Relaxed structures from a DFT study of one Ti atom on free-standing monolayer 1H-MoS2 with a 21.8° tilt boundary of pentagons and heptagons, with S-S bonds

They can include metastable forms and reference structures, such as a clean host or a free molecule. Learned potentials proposed many of the starting structures, and made any amorphous part.

A slab (Mo40S80Ti, net moment 2 μB), relaxed in r2SCAN+rVV10:
121
Lattice="16.932 0 0 0 20.971 0 0 0 17" pbc="T T F"
S 2.37 8.178 6.735
S 10.818 8.18 6.729
S 5.466 9.025 6.685
S 13.919 9.027 6.683
S 5.466 11.934 6.686
S 13.919 11.931 6.683
S 2.37 12.78 6.735
S 10.818 12.778 6.73
S 6.618 1.042 6.832
S 7.266 3.991 6.847
S 10.258 4.981 6.825
S 4.809 6.035 6.819
S 13.265 6.042 6.821
S 7.919 7.155 6.799
S 16.389 7.18 6.804
S 8.403 10.479 6.786
S 16.867 10.479 6.781
S 7.919 13.803 6.8
S 16.389 13.779 6.804
S 4.809 14.923 6.819
S 13.264 14.916 6.822
S 10.258 15.977 6.825
S 7.266 16.967 6.848
S 6.618 19.916 6.832
S 4.17 3.034 6.875
S 12.68 3.019 6.896
S 15.736 4.027 6.908
S 1.808 4.983 6.858
S 1.807 15.976 6.858
S 15.736 16.932 6.909
S 4.169 17.924 6.876
S 12.68 17.939 6.897
S 3.701 20.965 6.924
S 15.132 1.048 7.017
S 9.708 1.74 6.955
S 9.708 19.218 6.955
S 15.131 19.91 7.017
S 12.233 20.964 6.977
S 1.195 1.76 7.102
S 1.194 19.199 7.104
Mo 6.09 7.393 8.327
Mo 14.547 7.408 8.329
Mo 0.612 8.688 8.307
Mo 9.066 8.67 8.308
Mo 3.758 9.323 8.292
Mo 12.209 9.322 8.289
Mo 6.495 10.479 8.294
Mo 14.952 10.479 8.29
Mo 3.757 11.635 8.292
Mo 12.208 11.636 8.289
Mo 0.611 12.27 8.307
Mo 9.066 12.288 8.308
Mo 6.09 13.565 8.327
Mo 14.547 13.551 8.329
Mo 7.904 2.301 8.443
Mo 10.867 3.297 8.437
Mo 5.44 4.37 8.411
Mo 13.889 4.413 8.441
Mo 8.48 5.414 8.37
Mo 0.035 5.472 8.394
Mo 2.986 6.424 8.366
Mo 11.427 6.418 8.35
Mo 2.986 14.535 8.366
Mo 11.427 14.54 8.351
Mo 0.035 15.486 8.395
Mo 8.48 15.544 8.37
Mo 13.888 16.545 8.442
Mo 5.439 16.588 8.411
Mo 10.867 17.661 8.438
Mo 7.904 18.657 8.443
Mo 4.809 1.415 8.488
Mo 2.426 3.325 8.492
Mo 2.425 17.634 8.492
Mo 4.808 19.544 8.488
Mo 10.454 20.965 8.507
Mo 13.266 1.432 8.57
Mo 16.327 2.449 8.607
Mo 16.326 18.509 8.609
Mo 13.265 19.526 8.571
Mo 2.039 20.965 8.606
S 8.391 10.479 9.815
S 16.853 10.479 9.814
S 10.243 5.069 9.942
S 4.823 6.114 9.912
S 13.244 6.15 9.917
S 7.916 7.212 9.865
S 16.383 7.268 9.873
S 10.817 8.244 9.894
S 2.369 8.258 9.9
S 5.456 9.057 9.916
S 13.905 9.066 9.915
S 5.455 11.901 9.916
S 13.905 11.892 9.915
S 2.368 12.701 9.9
S 10.817 12.714 9.895
S 7.916 13.746 9.865
S 16.383 13.69 9.874
S 4.822 14.844 9.912
S 13.244 14.808 9.917
S 10.242 15.889 9.942
S 9.689 1.808 9.974
S 7.281 4.058 9.964
S 15.729 4.25 10.032
S 1.809 5.114 9.977
S 1.808 15.844 9.977
S 15.729 16.709 10.034
S 7.28 16.9 9.965
S 9.689 19.151 9.974
S 6.667 1.05 10.088
S 1.28 1.881 10.125
S 4.237 3.111 10.053
S 12.609 3.158 10.063
S 4.237 17.848 10.053
S 12.608 17.8 10.064
S 1.281 19.078 10.125
S 6.667 19.908 10.088
S 3.801 20.965 10.125
S 12.178 20.965 10.127
S 14.998 1.44 10.307
S 14.997 19.519 10.308
Ti 16.762 20.964 10.317

A slab (Mo40S80Ti, net moment 2 μB), relaxed in r2SCAN+rVV10:
121
Lattice="16.932 0 0 0 20.971 0 0 0 17" pbc="T T F"
S 6.643 1.039 6.843
S 6.642 19.931 6.842
S 3.763 0 6.878
S 12.302 0 6.944
S 15.151 1.388 6.888
S 4.18 3.063 6.912
S 12.672 3.126 6.921
S 15.708 4.323 6.918
S 10.251 5.03 6.939
S 1.807 5.051 6.944
S 13.221 6.161 6.943
S 2.384 8.221 6.917
S 10.796 8.233 6.913
S 5.467 9.04 6.887
S 13.893 9.071 6.878
S 5.467 11.931 6.887
S 13.892 11.899 6.878
S 2.384 12.75 6.917
S 10.796 12.737 6.913
S 13.22 14.81 6.942
S 1.807 15.919 6.943
S 10.251 15.941 6.939
S 15.708 16.648 6.917
S 12.672 17.844 6.921
S 4.18 17.908 6.912
S 15.15 19.582 6.886
S 1.158 1.775 7.026
S 9.75 1.781 6.975
S 7.287 3.966 6.956
S 4.828 6.059 6.956
S 7.915 7.164 6.968
S 16.387 7.304 6.959
S 8.389 10.485 6.984
S 16.854 10.485 6.976
S 16.386 13.666 6.958
S 7.915 13.806 6.968
S 4.827 14.911 6.955
S 7.287 17.004 6.956
S 1.158 19.195 7.025
S 9.749 19.19 6.975
Mo 2.103 -0.001 8.501
Mo 10.489 0 8.5
Ti 16.246 0 8.498
Mo 4.812 1.413 8.5
Mo 13.349 1.489 8.5
Mo 7.974 2.226 8.5
Mo 16.275 2.661 8.5
Mo 2.398 3.303 8.5
Mo 10.889 3.307 8.5
Mo 5.44 4.343 8.5
Mo 13.87 4.511 8.5
Mo 8.482 5.387 8.5
Mo 0.042 5.579 8.5
Mo 2.998 6.421 8.5
Mo 11.403 6.447 8.5
Mo 6.095 7.385 8.5
Mo 14.534 7.454 8.5
Mo 0.623 8.728 8.5
Mo 9.051 8.672 8.5
Mo 3.762 9.328 8.5
Mo 12.192 9.332 8.5
Mo 6.495 10.485 8.5
Mo 14.942 10.485 8.5
Mo 3.762 11.642 8.5
Mo 12.191 11.638 8.5
Mo 0.622 12.243 8.5
Mo 9.051 12.299 8.5
Mo 14.534 13.516 8.5
Mo 6.094 13.586 8.5
Mo 2.998 14.55 8.5
Mo 11.403 14.523 8.5
Mo 0.041 15.392 8.5
Mo 8.482 15.584 8.5
Mo 13.87 16.46 8.5
Mo 5.44 16.627 8.5
Mo 2.397 17.667 8.5
Mo 10.888 17.663 8.5
Mo 16.275 18.31 8.5
Mo 7.973 18.745 8.5
Mo 13.349 19.481 8.499
Mo 4.812 19.557 8.5
S 1.158 1.776 9.975
S 9.75 1.781 10.025
S 7.287 3.966 10.044
S 4.828 6.059 10.044
S 7.915 7.164 10.031
S 16.386 7.304 10.042
S 8.389 10.485 10.015
S 16.854 10.485 10.024
S 16.386 13.666 10.042
S 7.915 13.806 10.031
S 4.828 14.911 10.044
S 7.287 17.004 10.043
S 1.158 19.195 9.975
S 9.75 19.19 10.024
S 3.763 -0.001 10.123
S 12.302 0 10.055
S 15.151 1.387 10.112
S 4.181 3.063 10.089
S 12.672 3.126 10.078
S 15.708 4.323 10.083
S 10.251 5.029 10.061
S 1.807 5.052 10.057
S 13.22 6.161 10.057
S 2.384 8.221 10.083
S 10.796 8.233 10.087
S 5.468 9.04 10.113
S 13.893 9.071 10.122
S 5.467 11.931 10.113
S 13.892 11.899 10.121
S 2.384 12.75 10.083
S 10.796 12.737 10.087
S 13.22 14.81 10.057
S 1.807 15.919 10.056
S 10.251 15.941 10.06
S 15.708 16.648 10.082
S 12.672 17.845 10.078
S 4.18 17.907 10.088
S 15.151 19.584 10.111
S 6.643 1.039 10.157
S 6.642 19.931 10.158

A slab (Mo40S80Ti), relaxed in r2SCAN+rVV10:
121
Lattice="16.932 0 0 0 20.971 0 0 0 17" pbc="T T F"
S 3.785 0 6.882
S 12.337 0.001 6.944
S 6.672 1.049 6.882
S 15.168 1.383 6.905
S 4.187 3.066 6.915
S 12.671 3.12 6.931
S 7.275 4.013 6.945
S 15.705 4.315 6.92
S 10.246 5.033 6.944
S 1.802 5.052 6.947
S 4.813 6.069 6.95
S 13.216 6.155 6.939
S 2.361 8.225 6.904
S 10.78 8.235 6.9
S 5.447 9.043 6.877
S 13.876 9.07 6.869
S 5.446 11.927 6.877
S 13.875 11.901 6.869
S 2.36 12.744 6.905
S 10.779 12.737 6.9
S 13.215 14.817 6.939
S 1.801 15.917 6.947
S 10.244 15.94 6.944
S 15.704 16.657 6.92
S 7.272 16.955 6.943
S 4.185 17.903 6.915
S 12.669 17.852 6.93
S 15.167 19.589 6.905
S 6.669 19.917 6.882
S 1.172 1.777 7.035
S 9.751 1.763 7.002
S 7.901 7.179 6.957
S 16.37 7.3 6.95
S 8.371 10.485 6.97
S 16.834 10.486 6.963
S 16.369 13.671 6.951
S 7.9 13.791 6.958
S 4.81 14.899 6.95
S 1.172 19.193 7.035
S 9.747 19.212 7.003
Mo 2.123 -0.001 8.506
Mo 10.554 0.004 8.511
Ti 16.262 0.001 8.528
Mo 4.824 1.419 8.506
Mo 13.364 1.487 8.514
Mo 7.94 2.298 8.506
Mo 16.287 2.663 8.51
Mo 2.407 3.308 8.504
Mo 10.887 3.312 8.505
Mo 5.434 4.365 8.501
Mo 13.869 4.51 8.503
Mo 8.469 5.416 8.498
Mo 0.03 5.581 8.499
Mo 2.984 6.438 8.495
Mo 11.396 6.461 8.496
Mo 6.08 7.399 8.493
Mo 14.521 7.46 8.493
Mo 0.603 8.728 8.49
Mo 9.037 8.677 8.491
Mo 3.736 9.334 8.489
Mo 12.167 9.341 8.489
Mo 6.478 10.485 8.489
Mo 14.925 10.486 8.489
Mo 3.736 11.635 8.489
Mo 12.167 11.631 8.489
Mo 0.602 12.242 8.491
Mo 9.037 12.293 8.491
Mo 14.519 13.511 8.493
Mo 6.079 13.57 8.493
Mo 2.982 14.531 8.496
Mo 11.395 14.511 8.496
Mo 0.028 15.39 8.499
Mo 8.468 15.555 8.498
Mo 13.867 16.463 8.503
Mo 5.432 16.603 8.501
Mo 2.406 17.662 8.505
Mo 10.885 17.662 8.505
Mo 16.286 18.309 8.51
Mo 7.936 18.668 8.505
Mo 4.822 19.55 8.506
Mo 13.362 19.484 8.514
S 1.173 1.777 9.981
S 9.749 1.769 10.014
S 4.813 6.077 10.043
S 7.9 7.186 10.03
S 16.37 7.308 10.037
S 8.37 10.485 10.009
S 16.833 10.485 10.016
S 16.369 13.664 10.037
S 7.899 13.784 10.03
S 4.811 14.892 10.043
S 1.172 19.193 9.981
S 9.745 19.206 10.012
S 3.785 -0.001 10.131
S 12.334 0.001 10.084
S 6.673 1.049 10.13
S 15.164 1.394 10.131
S 4.188 3.071 10.093
S 12.669 3.13 10.085
S 7.275 4.019 10.059
S 15.706 4.326 10.087
S 10.245 5.042 10.055
S 1.803 5.06 10.052
S 13.215 6.165 10.055
S 2.362 8.232 10.078
S 10.78 8.242 10.083
S 5.446 9.046 10.103
S 13.875 9.074 10.11
S 5.445 11.923 10.103
S 13.874 11.897 10.11
S 2.361 12.737 10.078
S 10.779 12.73 10.082
S 13.214 14.807 10.055
S 1.801 15.909 10.053
S 10.244 15.931 10.055
S 15.704 16.646 10.087
S 7.273 16.948 10.06
S 12.666 17.842 10.085
S 4.186 17.898 10.093
S 15.163 19.577 10.13
S 6.669 19.916 10.13
